Relaxed structures: amorphous Zr57Al32Nb11 oxide

A learned potential made each cell by melting and quenching, and DFT then relaxed it at 0 K.

A cell of the glass, with its volume free (Al12Nb4O68Zr20), relaxed in r2SCAN+rVV10:
104
Lattice="10.6314 0 0 0 10.6314 0 0 0 10.6314" pbc="T T T"
O 0.13 0.896 0.096
O 3.993 4.516 0.344
Al 9.725 10.083 0.341
O 8.424 3.071 0.388
O 8.584 8.62 0.372
O 2.901 1.721 0.459
Zr 5.343 6.383 0.452
O 3.392 7.228 0.828
O 9.681 5.291 0.869
O 8.266 0.431 0.99
O 6.643 4.794 1.044
Zr 6.78 9.401 0.963
O 5.38 1.96 1.142
Nb 1.143 2.053 1.223
Zr 9.846 7.307 1.408
O 0.19 9.185 1.427
O 4.143 10.004 1.544
Zr 2.238 8.865 1.619
Zr 2.566 5.28 1.828
O 6.426 7.529 1.801
O 1.175 6.973 1.946
Nb 9.341 3.743 1.994
O 0.966 3.817 1.999
Nb 3.911 1.085 2.328
O 1.803 0.549 2.435
O 9.996 1.996 2.419
Zr 5.546 3.612 2.398
O 4.644 5.498 2.463
O 3.484 2.986 2.668
O 7.621 3.086 2.924
O 7.135 9.741 2.949
O 8.902 7.652 3.11
O 5.592 1.465 3.397
Zr 8.144 0.846 3.496
Al 7.006 7.81 3.523
O 9.402 4.776 3.658
O 2.679 5.868 3.846
O 2.274 8.704 3.812
O 9.769 10.243 3.974
O 6.764 6.021 4.089
O 3.522 0.241 4.151
O 5.127 8.09 4.171
Zr 4.72 6.124 4.443
Zr 1.166 0.095 4.506
O 5.547 3.811 4.638
Al 1.877 7.171 4.676
Al 9.434 8.552 4.683
Zr 7.638 4.219 4.847
O 0.14 7.231 4.889
Al 3.706 9.115 5.012
Al 10.18 5.569 5.054
O 0.862 1.796 5.196
O 8.498 2.308 5.238
O 7.729 8.322 5.15
O 7.067 0.369 5.267
Zr 4.937 1.194 5.286
O 0.906 4.687 5.579
O 3.291 7.423 5.81
O 3.519 2.633 6.034
O 8.741 5.578 6.047
Al 6.699 9.334 6.097
O 4.947 9.895 6.103
O 2.287 10.015 6.093
O 9.983 9.265 6.31
O 5.05 5.675 6.519
Zr 1.341 3.134 6.674
O 7.052 3.899 6.874
Zr 7.782 1.592 7.021
Zr 4.965 3.69 6.978
O 5.765 1.779 7.082
Al 4.282 7.123 7.347
O 5.975 7.854 7.266
Zr 7.321 6.02 7.611
O 7.226 10.187 7.588
O 10.249 3.189 7.81
O 1.312 8.19 7.789
Nb 10.024 8.467 8.012
O 1.279 1.282 8.121
O 8.438 7.549 8.076
Zr 2.206 10.132 8.144
O 1.703 4.62 8.175
O 3.691 8.55 8.259
Zr 5.511 9.549 8.601
O 3.986 0.366 8.715
O 3.899 3.311 8.652
O 3.695 6.173 8.771
O 8.746 1.407 8.882
O 8.559 4.974 8.994
Al 10.497 1.835 9.067
O 10.132 9.837 9.185
Zr 10.573 4.84 9.321
O 6.194 5.56 9.283
Al 3.028 4.646 9.431
O 6.501 2.78 9.501
O 0.023 6.986 9.497
Zr 2.14 7.343 9.522
Zr 4.659 1.878 9.873
O 6.265 0.276 10.053
Al 7.305 4.29 10.086
O 5.758 8.27 10.121
O 2.081 9.246 10.213
Al 7.651 1.554 10.31
O 0.507 3.107 10.251
O 1.752 5.438 10.474

A cell of the glass, with its volume free (Al10Nb4O65Zr20), relaxed in r2SCAN+rVV10:
99
Lattice="10.6136 0 0 0 10.6136 0 0 0 10.6136" pbc="T T T"
O 9.406 3.579 0.034
O 9.644 6.08 0.196
O 5.522 8.723 0.345
Al 5.223 10.451 0.346
Al 9.533 7.787 0.533
O 6.657 3.55 0.691
O 8.984 0.82 0.764
O 4.156 3.028 0.95
O 6.781 6.207 0.966
Zr 1.627 9.788 1.079
O 3.956 6.569 1.208
Zr 0.296 4.704 1.331
Zr 5.168 4.932 1.409
O 0.699 2.585 1.853
O 5.305 0.289 2.039
Al 10.102 1.324 2.003
Zr 7.109 1.451 2.04
O 2.764 0.573 2.149
Nb 2.713 2.532 2.083
O 2.313 4.538 2.119
Zr 7.049 8.13 2.077
O 9.111 7.883 2.216
O 2.661 8.602 2.331
O 0.778 6.466 2.436
O 0.199 10.418 2.57
O 9.466 4.684 2.827
Zr 2.693 6.588 2.948
O 7.545 10.252 3.025
O 5.398 8.353 3.142
O 8.955 2.025 3.162
O 6.218 2.639 3.328
Zr 4.119 9.782 3.33
O 4.79 5.155 3.376
O 3.557 2.555 3.637
O 7.467 7.039 3.777
Zr 9.579 6.67 3.964
Al 0.076 9.804 4.213
Nb 9.567 3.476 4.435
O 0.129 8.117 4.517
Zr 5.085 3.6 4.621
O 0.888 2.854 4.673
O 3.269 8.156 4.738
Al 7.712 10.496 4.757
O 2.602 5.724 4.904
O 10.486 5.117 5.114
O 7.95 3.918 5.158
O 4.388 10.508 5.212
O 9.379 10.456 5.181
O 1.229 10.584 5.327
Al 6.883 7.489 5.382
Nb 1.771 4.137 5.712
O 6.849 9.24 5.666
O 7.024 1.208 5.754
O 3.36 3.284 5.898
Al 3.571 6.827 6.026
O 8.388 6.809 6.039
O 5.411 6.87 6.142
Zr 2.736 9.627 6.188
O 9.558 2.42 6.271
O 5.886 4.082 6.451
Zr 10.364 0.562 6.917
Zr 5.788 10.606 6.943
Zr 7.594 2.908 7.014
O 2.604 7.853 7.154
O 3.659 5.522 7.331
O 1.2 4.4 7.52
Al 8.963 6.373 7.61
O 3.853 10.58 7.663
Zr 5.63 5.59 7.902
O 1.441 10.051 7.897
O 6.093 1.687 8.017
O 1.04 1.857 7.985
O 9.048 4.628 8.045
O 10.416 7.116 8.139
O 9.451 9.952 8.152
O 8.86 1.835 8.562
O 6.667 9.663 8.573
O 7.503 6.634 8.719
O 3.384 2.706 8.768
Zr 10.396 3.32 8.793
O 6.792 3.981 8.77
Zr 1.299 8.101 8.779
Nb 2.564 0.904 8.919
Zr 2.728 4.747 8.973
O 5.081 7.308 9.017
Al 6.623 8.11 9.49
Zr 8.312 0.118 9.584
Zr 5.335 2.638 9.717
O 4.676 4.764 9.737
O 2.448 6.647 9.682
O 4.155 0.836 10.071
O 1.197 4.074 10.117
O 2.897 9.108 10.175
Zr 7.96 4.897 10.298
Al 3.927 7.628 10.348
O 1.461 0.819 10.422
O 6.579 0.968 10.602
O 8.047 8.635 10.571
O 0.272 8.703 10.582

A cell of the glass, with its volume free (Al12Nb4O68Zr20), relaxed in r2SCAN+rVV10:
104
Lattice="10.848 0 0 0 10.848 0 0 0 10.848" pbc="T T T"
O 4.591 2.46 0.095
Zr 2.772 3.348 0.095
Zr 0.183 5.536 0.084
O 0.065 7.588 0.219
O 2.98 7.858 0.214
O 8.232 2.773 0.619
O 2.264 1.209 0.726
Zr 9.907 9.266 0.794
O 5.38 9.493 0.772
Zr 4.145 0.495 1.034
Zr 0.441 1.752 1.283
Al 3.002 6.392 1.302
O 7.981 9.616 1.416
O 9.724 4.914 1.518
O 6.198 1.036 1.636
O 1.352 6.135 1.839
O 1.835 3.308 2.029
O 6.287 3.769 1.981
O 3.89 4.874 2.007
O 10.701 10.682 2.009
O 6.571 7.399 2.301
Al 5.078 8.689 2.353
O 3.557 9.934 2.463
O 4.052 7.239 2.585
O 9.814 7.993 2.568
O 4.007 1.975 2.713
O 10.209 2.177 3.014
Zr 5.794 5.683 3.012
Al 0.353 6.942 3.037
Nb 6.023 2.215 3.065
Zr 9.183 4.06 3.211
Nb 3.147 3.62 3.381
Zr 7.989 8.56 3.362
Al 10.279 0.443 3.682
O 1.594 8.042 3.726
Al 2.297 9.669 3.669
O 5.95 9.322 3.794
O 7.696 5.325 3.908
O 7.574 2.658 4.017
O 10.553 5.543 3.978
O 1.242 0.14 4.127
O 8.8 10.372 4.147
O 4.99 3.657 4.354
O 2.44 5.299 4.428
O 1.912 2.853 4.607
O 5.625 1.137 4.792
O 5.2 6.394 4.756
Zr 3.352 7.075 4.777
O 8.393 7.699 5.13
O 3.407 9.331 5.09
O 10.281 1.002 5.464
Al 1.271 1.374 5.473
O 9.556 3.834 5.48
Zr 5.328 10.191 5.519
Zr 0.747 4.591 5.61
Zr 8.424 5.88 5.863
Al 8.598 10.844 5.871
Zr 6.394 2.715 6.044
O 2.771 0.952 6.344
O 7.122 9.854 6.34
O 8.012 1.638 6.378
Al 9.742 2.367 6.49
O 7.026 4.479 6.634
O 10.401 5.976 6.619
O 0.927 8.529 6.631
O 0.746 2.742 6.658
O 3.307 7.263 6.74
O 2.143 4.76 7.101
Zr 2.435 9.682 7.065
Zr 3.029 2.851 7.337
O 9.313 10.26 7.383
O 5.1 1.929 7.482
O 7.389 6.767 7.565
Al 0.106 7.321 7.589
O 4.685 10.03 7.551
O 1.03 0.09 7.928
O 4.475 4.487 7.937
Zr 7.968 8.729 8.045
O 9.75 1.933 8.216
Zr 3.095 6.101 8.342
Zr 6.265 5.263 8.517
O 9.638 7.916 8.493
Al 5.201 0.584 8.667
O 2.683 8.745 8.829
Nb 10.342 0.083 8.909
O 1.166 6.76 8.927
O 4.895 6.841 9.043
O 2.562 2.57 9.106
O 7.351 3.389 9.074
O 6.51 9.043 9.443
O 9.684 5.034 9.527
Zr 9.376 3.124 9.804
Zr 4.495 8.731 9.789
O 6.537 0.871 9.863
O 8.765 9.932 9.903
O 4.057 10.824 9.885
Al 1.458 8.234 10.07
O 0.539 9.791 10.177
O 10.166 1.211 10.535
O 6.002 4.819 10.514
O 2.595 5.32 10.534
O 0.541 3.405 10.745
Nb 6.485 3.008 10.806
Al 7.091 10.181 10.78

A cell of the glass, with its volume free (Al11Nb3O64Zr20), relaxed in r2SCAN+rVV10:
98
Lattice="10.4029 0 0 0 10.4029 0 0 0 10.4029" pbc="T T T"
O 1.364 8.097 0.17
O 3.989 9.105 0.181
O 3.757 1.71 0.552
Al 0.106 6.556 0.659
O 1.688 5.753 0.831
O 6.538 4.62 0.864
Nb 5.121 2.926 1.12
O 4.609 6.557 1.115
O 5.984 1.024 1.248
O 0.819 1.394 1.279
O 9.269 5.24 1.273
Zr 0.384 9.854 1.26
Zr 10.233 3.051 1.38
Zr 5.873 8.262 1.436
O 8.565 1.647 1.55
O 9.792 7.876 1.593
Zr 2.758 7.476 1.719
O 7.423 9.405 1.967
O 3.85 3.751 2.165
O 2.137 9.488 2.214
O 6.952 6.917 2.572
O 6.335 2.9 2.784
Zr 7.482 4.881 2.787
O 4.396 8.512 2.842
Zr 7.404 0.778 2.947
O 1.093 3.84 2.934
O 9.648 10.044 3.109
O 8.972 3.483 3.185
Zr 8.608 8.016 3.165
O 1.768 6.947 3.304
Al 2.705 3.338 3.419
Zr 3.372 10.072 3.721
O 5.342 0.733 3.852
O 8.925 5.997 3.912
O 2.619 1.62 3.973
Zr 10.181 4.464 4.481
O 7.345 9.327 4.529
O 6.543 4.619 4.574
Zr 5.578 2.771 4.771
O 3.82 3.845 4.775
O 1.669 9.396 4.832
Al 10.353 10.021 4.768
Al 1.388 7.565 4.902
O 9.892 8.176 4.896
O 7.411 1.4 5.03
O 10.393 1.445 5.034
Al 1.631 1.831 5.48
O 1.432 3.575 5.535
O 4.365 9.489 5.501
Al 6.056 10.375 5.452
O 2.952 6.953 5.736
O 0.731 6.023 5.781
O 6.522 7.053 5.776
O 8.985 3.905 6.106
Zr 8.127 8.354 6.247
O 9.385 10.108 6.341
O 5.015 1.363 6.355
Zr 2.788 4.914 6.36
Zr 8.829 1.895 6.486
Zr 7.069 5.197 6.455
Zr 4.659 7.654 6.526
O 6.519 3.204 6.662
O 2.293 0.928 6.781
O 4.729 5.32 6.909
O 8.739 6.385 6.934
O 6.404 9.383 6.987
Al 3.816 0.129 7.059
Nb 0.134 6.491 7.645
O 3.084 3.281 7.726
O 0.735 8.199 7.745
O 3.501 8.935 7.797
O 0.165 1.668 7.952
Zr 5.061 2.943 8.049
O 1.591 5.347 8.14
O 8.119 1.067 8.153
O 5.548 7.416 8.323
O 8.464 8.578 8.269
Zr 10.065 10.063 8.338
O 6.628 4.992 8.581
O 4.114 0.998 8.654
Al 6.777 8.619 8.781
Zr 1.975 1.847 8.897
O 3.327 6.692 9.337
Al 2.668 8.642 9.347
O 9.789 6.183 9.421
O 1.571 10.236 9.352
O 6.112 2.486 9.684
Nb 5.124 6.092 9.71
Al 2.368 4.936 9.804
O 6.322 9.936 9.807
O 4.192 4.301 9.852
O 8.891 3.135 9.979
Zr 8.143 4.925 9.966
Zr 7.722 1.185 10.144
O 1.406 3.423 10.056
O 6.796 7.226 10.244
O 9.335 10.214 10.188
Al 4.725 0.331 10.257

A cell of the glass, with its volume free (Al10Nb4O63Zr19), relaxed in r2SCAN+rVV10:
96
Lattice="10.6619 0 0 0 10.6619 0 0 0 10.6619" pbc="T T T"
Zr 2.966 8.208 0.025
O 1.165 1.692 0.397
Zr 5.664 2.805 0.369
Zr 7.897 10.001 0.548
O 4.772 9.303 0.604
O 5.264 4.803 0.942
O 2.24 9.988 0.932
O 2.725 3.957 1.078
Al 9.687 5.532 1.256
O 9.888 10.028 1.459
O 7.244 3.287 1.563
O 3.747 7.098 1.584
O 10.269 3.978 1.651
Al 3.722 5.29 1.685
Zr 3.834 0.237 1.878
O 8.111 5.992 1.857
O 7.007 8.712 1.95
Zr 1.191 2.997 1.983
Al 6.685 4.997 2.034
O 0.156 6.737 1.995
Al 5.231 8.161 2.03
O 7.947 0.703 2.217
O 5.303 1.658 2.212
O 2.56 1.318 2.944
O 5.891 6.653 2.922
Nb 9.465 0.085 3.236
O 4.349 9.306 3.197
O 10.626 1.547 3.252
Zr 6.883 2.292 3.393
O 3.722 5.106 3.475
O 1.483 8.893 3.507
O 6.118 4.191 3.565
Zr 7.662 7.539 3.646
O 9.369 8.809 3.612
Nb 0.254 7.467 3.693
O 1.385 3.51 3.991
O 9.307 6.297 4.234
O 8.411 3.51 4.432
Al 5.301 5.536 4.424
O 8.159 0.867 4.591
O 1.716 6.59 4.695
Zr 3.111 8.459 4.676
Zr 1.661 1.357 4.773
O 6.934 8.847 5.038
Zr 2.668 4.518 5.077
O 4.521 7.077 5.131
O 10.434 0.114 5.177
Al 8.503 5.098 5.241
O 6.952 6.038 5.243
O 5.861 1.628 5.308
O 3.153 2.508 5.632
O 2.726 10.387 5.611
Zr 9.5 2.316 5.668
O 10.58 7.951 5.721
O 4.645 4.48 5.991
Zr 6.921 0.014 6.174
O 0.683 2.326 6.282
Al 10.075 9.491 6.333
O 9.465 4.42 6.572
Al 1.16 7.011 6.589
Zr 5.966 7.451 6.704
O 2.541 8.158 6.727
Zr 4.765 2.522 6.794
O 1.979 5.395 6.872
O 8.365 1.628 7.112
O 5.541 9.456 7.171
O 8.533 9.673 7.163
Nb 2.402 10.012 7.54
O 0.589 9.622 7.589
O 7.633 7.154 7.691
O 3.647 0.989 7.851
O 6.192 1.166 7.94
O 4.835 6.562 8.045
O 0.149 6.731 8.034
Zr 10.488 4.645 8.395
Zr 3.398 5.317 8.421
Al 8.078 8.584 8.509
O 4.186 3.431 8.757
O 1.543 0.569 8.924
O 1.567 3.861 8.926
Nb 8.026 1.903 9.022
O 3.498 9.259 8.955
O 9.438 3.109 9.104
Zr 5.203 10.48 9.195
Zr 2.526 2.204 9.521
O 6.849 3.285 9.46
O 6.822 9.301 9.506
Al 10.452 7.366 9.628
O 9.164 0.554 9.901
O 2.701 6.357 9.891
O 9.158 8.523 9.887
O 1.025 8.47 10.128
O 9.988 5.759 10.177
O 6.708 0.941 10.47
Zr 0.463 10.459 10.524
O 4.119 1.285 10.568

A cell of the glass, with its volume free (Al12Nb4O68Zr20), relaxed in r2SCAN+rVV10:
104
Lattice="10.6056 0 0 0 10.6056 0 0 0 10.6056" pbc="T T T"
O 6.731 6.94 0.014
Al 0.75 0.534 0.214
O 9.649 0.064 0.258
O 2.542 3.501 0.264
O 4.121 5.749 0.392
O 4.758 9.349 0.52
O 2.174 10.168 0.475
O 8.003 2.141 0.695
Zr 10.025 6.371 0.68
O 1.419 6.269 0.795
O 10.551 8.397 0.816
Al 6.337 8.64 0.757
O 0.563 2.143 0.879
Al 4.209 4.047 0.865
O 6.169 4.455 1.041
O 5.472 2.036 1.377
O 7.336 10.136 1.351
Zr 4.073 0.489 1.482
Zr 1.854 8.297 1.525
Zr 9.504 3.228 1.705
Al 1.939 2.996 1.877
O 8.828 5.185 1.943
O 8.564 7.508 2.048
Zr 9.351 9.553 2.103
Zr 6.802 5.968 2.257
O 5.922 7.816 2.342
O 2.593 1.46 2.487
O 3.475 3.891 2.485
O 0.642 9.971 2.678
Zr 6.942 1.386 2.755
O 0.637 3.681 2.845
O 3.198 9.632 2.763
O 9.025 0.973 2.898
O 0.421 6.971 3.027
O 3.047 7.243 3.034
O 5.433 0.02 3.274
O 7.896 3.244 3.26
O 5.37 5.508 3.847
Zr 4.6 8.486 3.789
Nb 9.37 6.906 3.929
Zr 1.924 0.231 4.091
O 8.8 8.807 4.096
O 7.665 5.958 4.253
O 5.549 2.42 4.411
Zr 4.16 3.892 4.355
O 0.38 1.538 4.472
O 9.86 4.987 4.602
Zr 1.838 6.953 4.613
Al 9.209 1.231 4.714
Al 8.243 4.181 4.729
O 7.394 0.703 4.76
Zr 0.625 3.495 4.947
O 1.646 8.959 4.928
O 2.803 2.386 5.033
O 2.225 4.953 5.062
O 6.337 8.121 5.199
O 3.945 10.13 5.267
Nb 5.418 0.742 5.503
O 3.856 7.465 5.508
O 9.128 2.825 5.646
O 10.247 7.266 5.58
Zr 5.968 6.205 5.859
Zr 7.883 9.369 5.924
O 9.575 10.6 5.935
O 7.257 4.445 6.218
O 4.534 4.763 6.279
O 1.882 0.456 6.604
Al 2.684 2.043 6.792
Zr 2.69 8.965 6.79
O 6.356 10.378 6.77
O 1.214 3.319 6.927
O 1.79 6.917 6.866
O 4.545 1.622 7.014
Zr 2.701 5.013 7.244
O 8.534 8.122 7.372
O 9.646 5.204 7.516
Zr 0.024 0.347 7.644
Zr 10.419 7.182 7.648
Nb 8.512 3.824 7.688
O 6.491 6.612 7.942
O 0.715 9.061 7.897
O 3.901 9.365 8.182
O 9.653 2.51 8.314
O 3.063 3.005 8.282
O 8.75 0.027 8.419
O 3.876 5.997 8.574
Al 4.556 2.005 8.855
O 1.47 5.315 8.942
Al 7.674 7.609 8.924
O 1.069 1.171 9.184
O 7.351 4.13 9.185
O 6.473 1.511 9.358
Zr 1.012 3.292 9.48
Zr 5.625 5.547 9.532
O 9.29 6.978 9.458
O 7.138 9.141 9.717
O 4.982 3.487 9.823
Al 3.503 9.587 9.85
Nb 7.877 0.316 9.983
O 3.917 0.829 9.975
Al 2.664 6.234 10.06
O 2.68 7.997 10.187
Al 6.561 2.941 10.583
O 10.153 4.285 10.604
